Relaxed point defects in Ba2NaIrO6 (Fm-3m)

Each is one defect in a periodic cell, named by the atoms that it adds and removes. Nearby atoms may have rearranged, and its site needn't be the most stable one. Unless it was free, the lattice is the bulk crystal's, which may come from another functional.

One O vacancy (Ba12Ir6Na6O35, net moment 0.2 μB), relaxed in r2SCAN:
59
Lattice="4.1348 4.1348 8.2696 4.1348 -8.2696 -4.1348 4.1522 8.287 -4.1522" pbc="T T T"
O 8.232 0.007 -6.402
Ba 6.088 -2.112 -6.056
Ba 6.09 2.133 -6.061
Na 8.254 0.004 -4.154
Na 4.156 4.242 -4.151
Ir 8.244 4.164 -4.15
O 4.845 6.668 -4.167
O 4.825 -6.651 -4.143
O 6.337 -4.081 -4.117
O 6.013 0.002 -4.077
O 8.297 2.252 -4.115
O 6.355 4.113 -4.099
O 4.02 0.018 -2.237
Ba 10.243 2.024 -2.199
O 8.31 4.189 -2.241
Ba 6.201 -2.046 -2.074
Ba 6.184 2.067 -2.059
O 4.067 -4.206 -1.907
O 8.258 0.054 -1.91
O 4.09 4.205 -1.907
Ba 6.26 6.1 -1.893
O 6.01 -4.077 -0.024
O 4.045 -2.214 -0.044
O 8.324 -1.861 -0.047
Na 4.137 0.017 -0.023
O 6.362 0.009 -0.006
Ir 8.278 0.039 -0.018
O 8.255 1.93 0.026
O 4.033 2.233 -0.043
Ir 4.097 4.133 0.006
O 6.005 4.081 -0.007
Na 8.246 4.134 0.007
O 10.524 4.149 -0.006
Ir 12.314 4.151 -0.019
O 4.141 6.036 0.037
O 8.261 6.356 0.037
O 6.371 8.291 0.025
Ir 8.279 8.257 -0.026
Ba 6.093 -1.998 1.905
O 8.292 -0.031 1.888
O 4.123 4.111 1.901
O 8.33 8.338 1.882
Ba 6.186 2.074 2.035
Ba 6.182 6.215 2.059
O 4.02 -0.053 2.209
Ba 2.131 2.175 2.239
O 8.309 4.134 2.234
O 6.041 -0.113 4.054
Na 8.273 -0.093 4.123
O 4.181 1.88 4.099
O 8.261 2.219 4.118
Ir 8.248 4.142 4.129
Na 4.135 4.157 4.144
O 6.357 4.151 4.077
O 8.268 6.067 4.112
O 6.065 8.391 4.104
Ba 6.281 1.949 5.994
Ba 6.292 6.337 6
O 4.066 4.142 6.383
